Relaxed structures: amorphous Si92B8 oxynitride with 80% N

A learned potential made each cell by melting and quenching, and DFT then relaxed it at 0 K.

A cell of the glass, with its volume free (B4N48O12Si39), relaxed in r2SCAN+rVV10:
103
Lattice="10.8307 0 0 0 10.8307 0 0 0 10.8307" pbc="T T T"
N 8.686 6.17 0.023
N 8.123 3.111 0.19
N 3.157 3.855 0.364
Si 2.987 9.144 0.639
Si 5.028 0.176 0.751
O 6.086 9.633 0.936
N 5.173 1.861 1.016
N 8.213 8.332 1
N 10.799 10.009 1.03
Si 9.483 0.345 1.093
O 10.082 1.883 1.44
O 10.173 4.596 1.376
Si 9.125 3.177 1.592
Si 8.907 6.926 1.602
N 3.654 10.388 1.597
O 2.019 8.395 1.682
Si 3.248 4.527 1.961
Si 7.453 9.463 1.986
N 8.217 0.065 2.13
N 10.54 7.131 2.078
Si 0.5 8.705 2.182
N 4.717 4.265 2.619
N 1.944 5.225 2.601
Si 0.383 5.607 2.551
Si 4.969 2.652 2.727
N 8.018 6.333 2.963
N 8.452 3.467 3.103
Si 3.648 0.2 3.194
O 3.582 1.832 3.189
N 6.848 8.552 3.365
N 5.291 10.764 3.489
B 7.04 7.16 3.659
Si 8.647 5.007 3.814
N 0.749 8.967 3.924
N 6.157 2.218 3.978
N 10.353 5.206 4.069
B 6.089 0.828 4.289
Si 7.606 2.922 4.514
Si 5.955 9.517 4.453
N 2.768 10.43 4.532
B 2.046 9.113 4.639
O 6.356 6.634 4.741
O 9.217 10.076 4.82
N 7.785 4.563 5.262
Si 10.631 9.442 5.293
N 6.733 10.813 5.27
O 4.956 8.771 5.443
Si 0.031 5.02 5.643
N 8.437 1.937 5.692
Si 8.291 0.179 5.817
N 2.371 8.314 5.819
Si 6.997 5.895 6.046
Si 2.343 0.253 6.123
N 0.645 10.701 6.104
N 10.437 8.157 6.49
N 1.146 5.739 6.565
Si 3.865 8.845 6.637
N 10.125 4.065 6.822
Si 1.237 7.413 6.85
N 7.627 7.343 6.964
N 1.895 1.677 7.066
Si 8.995 2.797 7.055
O 4.09 3.489 7.32
N 8.598 10.227 7.309
N 3.425 10.382 7.337
N 6.036 5.549 7.439
Si 8.938 8.423 7.359
Si 0.471 0.734 7.552
O 10.018 1.725 7.834
N 4.613 7.935 7.875
Si 2.811 2.712 8.047
Si 6.199 7.232 8.006
Si 0.318 4.586 8.205
Si 4.876 4.596 8.235
N 1.911 7.525 8.437
N 7.976 2.864 8.459
N 1.836 3.932 8.69
N 0.15 10.51 8.845
Si 9.243 10.352 8.917
Si 3.505 0.031 9.082
N 3.878 5.631 9.117
N 10.708 6.029 9.055
Si 3.49 7.285 9.059
N 9.006 8.639 9.088
N 3.493 1.76 9.34
B 0.95 7.005 9.541
N 5.476 3.638 9.618
N 10.255 3.679 9.606
N 6.563 7.744 9.615
Si 9.202 2.338 9.701
Si 7.063 3.342 9.771
Si 2.566 4.864 9.943
N 4.999 10.466 9.889
N 2.363 10.053 10.135
N 8.978 0.675 10.182
Si 8.184 7.727 10.236
Si 0.719 9.697 10.226
Si 9.956 5.172 10.347
O 0.461 8.1 10.296
Si 5.448 8.836 10.307
O 1.74 6.115 10.533
Si 4.308 2.71 10.584
N 3.998 8.003 10.63

A cell of the glass, with its volume free (B3N45O11Si37), relaxed in r2SCAN+rVV10:
96
Lattice="10.1278 0 0 0 10.1278 0 0 0 10.1278" pbc="T T T"
O 3.268 0.763 0.021
N 9.697 2.528 0.093
Si 0.359 4.023 0.431
N 9.639 7.993 0.569
Si 6.362 0.317 0.759
Si 9.037 9.549 0.971
N 7.095 1.84 1.218
N 4.737 2.907 1.155
N 9.448 5.18 1.206
N 1.914 3.876 1.264
Si 3.852 1.448 1.379
N 7.42 9.238 1.398
Si 8.76 2.036 1.494
Si 2.786 6.757 1.466
N 3.174 8.437 1.49
Si 9.838 6.76 1.694
N 5.012 0.21 1.762
N 9.578 0.616 2.083
Si 6.196 3.088 2.144
N 6.652 4.823 2.298
N 3.74 5.758 2.411
N 1.244 6.898 2.4
N 2.606 1.724 2.492
Si 4.482 8.882 2.535
B 2.34 3.231 2.553
Si 8.402 4.93 2.62
N 5.637 7.574 2.577
N 8.64 3.156 2.743
Si 7.195 8.178 2.679
Si 5.379 5.888 2.866
N 8.422 6.889 2.883
Si 2.637 0.445 3.724
O 5.721 2.823 3.693
Si 10.058 0.613 3.795
N 1.193 9.571 3.776
N 2.483 3.917 3.891
Si 1.345 7.812 3.906
Si 3.305 5.471 4.038
N 3.933 9.504 4.002
N 9.397 4.895 4.257
N 7.436 8.673 4.305
Si 9.172 3.185 4.364
N 0.466 2.179 4.492
O 4.939 5.475 4.455
N 2.711 7.02 4.679
Si 8.433 7.376 4.714
O 8.759 0.55 4.769
N 0.014 7.264 4.948
N 3.035 1.35 5.088
Si 2.055 2.714 5.106
B 10.088 5.737 5.161
Si 6.159 2.612 5.264
Si 7.367 10.026 5.338
N 6.006 0.905 5.356
N 7.842 3.019 5.471
Si 4.367 0.285 5.617
O 7.695 6.8 6.044
Si 3.346 7.883 6.124
N 0.558 5.522 6.446
N 1.917 8.801 6.455
N 4.735 8.861 6.46
N 2.303 3.301 6.721
N 5.246 3.306 6.66
Si 1.147 7.147 6.837
O 7.642 9.585 6.909
Si 8.227 3.294 7.105
N 2.861 6.653 7.307
N 4.04 0.937 7.389
Si 3.77 2.624 7.442
Si 1.062 4.229 7.441
O 9.868 3.2 7.454
Si 7.147 6.386 7.535
N 7.533 4.723 7.615
O 0.639 0.87 7.83
N 0.069 8.048 7.821
Si 1.157 9.435 7.829
Si 5.856 4.392 7.887
N 8.044 1.888 8.044
N 5.462 6.089 8.002
Si 4.774 9.688 8.064
Si 7.52 0.328 8.29
Si 3.947 6.813 8.614
Si 9.637 1.708 8.679
O 7.773 7.34 8.701
N 3.726 3.417 9.02
N 6.098 0.102 9.139
N 1.147 4.549 9.098
Si 9.124 8.151 9.063
N 4.122 8.479 9.073
O 6.047 3.686 9.379
O 1.617 9.234 9.395
N 8.858 9.965 9.365
B 4.881 3.289 9.913
Si 2.661 4.449 9.91
N 3.211 6.081 10.03
Si 3.043 9.261 10.125

A cell of the glass, with its volume free (B4N48O12Si39), relaxed in r2SCAN+rVV10:
103
Lattice="10.3931 0 0 0 10.3931 0 0 0 10.3931" pbc="T T T"
N 3.683 3.87 0.049
Si 0.323 0.805 0.443
O 2.706 8.415 0.489
N 2.307 1.401 0.587
N 7.992 3.476 0.779
N 8.971 0.63 0.87
N 1.747 5.757 0.934
N 4.856 1.439 0.988
Si 3.588 2.551 1.125
N 4.338 6.475 1.246
Si 3.294 5.027 1.276
N 7.946 8.862 1.31
Si 8.734 7.347 1.452
B 0.491 5.935 1.636
Si 3.771 8.085 1.759
N 4.977 9.14 1.891
N 0.857 0.317 2.032
B 2.213 0.707 1.971
N 0.046 7.353 1.952
Si 8.859 3.703 2.278
N 9.939 5.03 2.304
Si 8.073 10.284 2.285
Si 5.001 0.297 2.437
O 6.719 0.701 2.405
N 3.338 3.677 2.471
O 9.748 2.406 2.621
O 7.752 6.779 2.629
O 5.711 4.719 2.699
O 2.667 7.88 2.945
N 3.173 0.793 3.014
Si 0.017 1.063 3.303
Si 1.147 7.633 3.347
B 6.754 5.109 3.483
N 9.08 0.066 3.596
Si 4.558 4.006 3.644
N 7.864 4.13 3.614
Si 9.977 5.434 4.036
N 1.179 6.072 4.19
Si 7.615 7.309 4.194
N 5.153 0.317 4.314
O 0.691 8.793 4.369
N 5.558 2.893 4.535
N 6.494 6.083 4.548
N 1.069 1.537 4.591
N 3.9 5.294 4.646
O 4.704 8.004 4.58
B 5.908 1.475 4.716
Si 2.751 0.812 4.791
O 10.076 3.996 4.789
N 9.077 6.732 4.844
N 7.296 8.906 4.794
Si 7.254 3.159 4.955
Si 5.612 9.269 5.031
Si 4.987 6.501 5.133
Si 8.391 0.016 5.164
N 7.303 1.431 5.229
Si 2.297 5.321 5.244
Si 0.618 2.914 5.515
N 2.064 3.705 5.843
Si 0.659 9.427 5.883
N 2.377 9.881 6.078
N 3.697 1.548 6.178
N 9.682 10.367 6.211
O 7.696 4.038 6.261
Si 9.072 7.082 6.51
N 2.276 6.192 6.76
N 5.006 6.663 6.848
N 5.329 9.418 6.765
Si 3.074 2.916 6.998
N 10.056 2.891 7.008
N 0.125 8.119 7.01
Si 3.877 10.392 7.032
N 9.824 5.696 7.243
Si 8.951 4.202 7.264
N 7.636 7.408 7.373
Si 5.913 7.939 7.532
Si 3.714 5.888 7.618
Si 0.87 6.602 7.564
N 4.002 4.184 7.701
N 2.036 2.087 8.268
Si 0.385 2.246 8.333
O 8.297 4.069 8.746
N 4.009 0.262 8.811
Si 0.165 8.789 8.775
O 5.517 2.496 8.967
N 0.986 7.306 9.121
Si 7.814 7.486 9.105
Si 4.82 3.923 9.191
N 3.615 6.521 9.185
N 6.102 7.845 9.296
N 8.92 8.836 9.251
Si 2.464 0.744 9.362
N 0.961 10.186 9.438
N 7.088 0.739 9.722
N 5.984 5.113 9.684
Si 5.375 1.08 9.772
N 9.997 2.115 9.773
Si 7.631 4.79 10.071
Si 5.116 6.591 10.076
Si 2.265 7.025 10.182
Si 8.321 1.981 10.342
Si 8.076 9.842 10.301
N 8.327 6.381 10.37

A cell of the glass, with its volume free (B3N47O12Si39), relaxed in r2SCAN+rVV10:
101
Lattice="10.3943 0 0 0 10.3943 0 0 0 10.3943" pbc="T T T"
O 2.241 6.61 0.06
N 4.655 1.96 0.158
N 8.526 5.832 0.332
N 6.283 6.85 0.436
O 2.062 0.863 0.582
B 7.717 6.98 0.588
N 5.767 9.606 0.629
Si 5.892 0.894 0.685
Si 3.084 2.195 0.712
Si 10.146 5.62 0.934
N 8.411 2.971 1.046
N 8.404 8.293 0.967
Si 0.476 0.707 1.087
N 4.191 5.176 1.101
Si 5.237 8.011 1.291
Si 2.899 6.232 1.527
O 0.169 7.069 1.677
N 3.609 7.742 1.91
O 6.436 1.436 2.148
N 0.215 9.784 2.117
N 0.553 2.1 2.166
Si 9.642 8.341 2.156
N 3.34 2.81 2.371
Si 9.631 3.133 2.371
Si 4.541 4.106 2.403
N 6.331 4.226 2.418
N 10.04 4.751 2.435
Si 7.25 2.819 2.464
N 6.031 7.527 2.903
N 2.238 5.719 3.061
Si 1.911 2.412 3.31
Si 6.181 5.774 3.403
Si 3.166 8.254 3.432
N 8.51 2.753 3.622
Si 0.75 5.117 3.628
O 8.892 8.331 3.642
N 4.274 9.575 3.685
Si 0.824 10.143 3.716
N 4.693 5.06 3.843
Si 5.794 8.897 3.845
N 2.127 0.868 4.002
N 1.589 8.642 4.015
N 1.333 3.652 4.399
Si 3.353 5.676 4.572
O 7.248 6.027 4.576
N 9.886 0.16 4.681
N 6.806 9.912 4.652
O 0.095 6.027 4.796
Si 8.519 9.481 4.769
Si 3.482 0.182 4.863
N 3.447 7.294 4.907
B 6.171 0.839 5.36
Si 8.351 2.655 5.391
N 4.694 1.095 5.639
Si 2.096 8.137 5.586
N 7.031 1.792 5.698
O 8.236 4.179 6.024
Si 1.773 3.859 6.09
N 3.197 4.883 6.135
Si 7.442 5.565 6.125
N 2.937 9.53 6.135
Si 9.86 0.406 6.414
Si 10.276 6.154 6.418
N 9.613 2.104 6.509
N 8.749 9.401 6.479
N 2.344 2.365 6.612
O 5.945 5.484 6.748
N 0.886 7.57 6.669
N 8.607 6.609 6.912
Si 3.983 1.936 6.998
N 0.418 4.586 6.989
Si 4.531 4.858 7.342
N 0.717 0.034 7.526
Si 8.537 8.207 7.669
Si 3.507 9.648 7.733
N 4.852 3.172 7.824
Si 9.958 3.246 7.791
Si 1.713 1.415 7.923
Si 0.869 8.733 7.983
O 5.1 9.334 7.951
N 3.325 0.85 8.245
N 2.484 8.496 8.538
N 0.779 2.534 8.815
N 4.24 5.835 8.758
N 9.857 8.371 8.843
N 8.652 3.265 8.912
N 7.445 8.782 8.911
Si 5.645 2.729 9.322
Si 3.217 7.154 9.282
Si 5.815 8.962 9.365
N 6.841 1.444 9.701
B 1.199 3.586 9.786
N 6.343 4.24 9.841
Si 8.478 1.862 9.962
O 4.471 8.028 9.951
Si 8.814 9.19 9.965
O 2.505 3.393 10.22
Si 8.048 4.296 10.16
N 0.379 4.614 10.207
Si 5.295 5.522 10.205
N 9.454 0.481 10.342
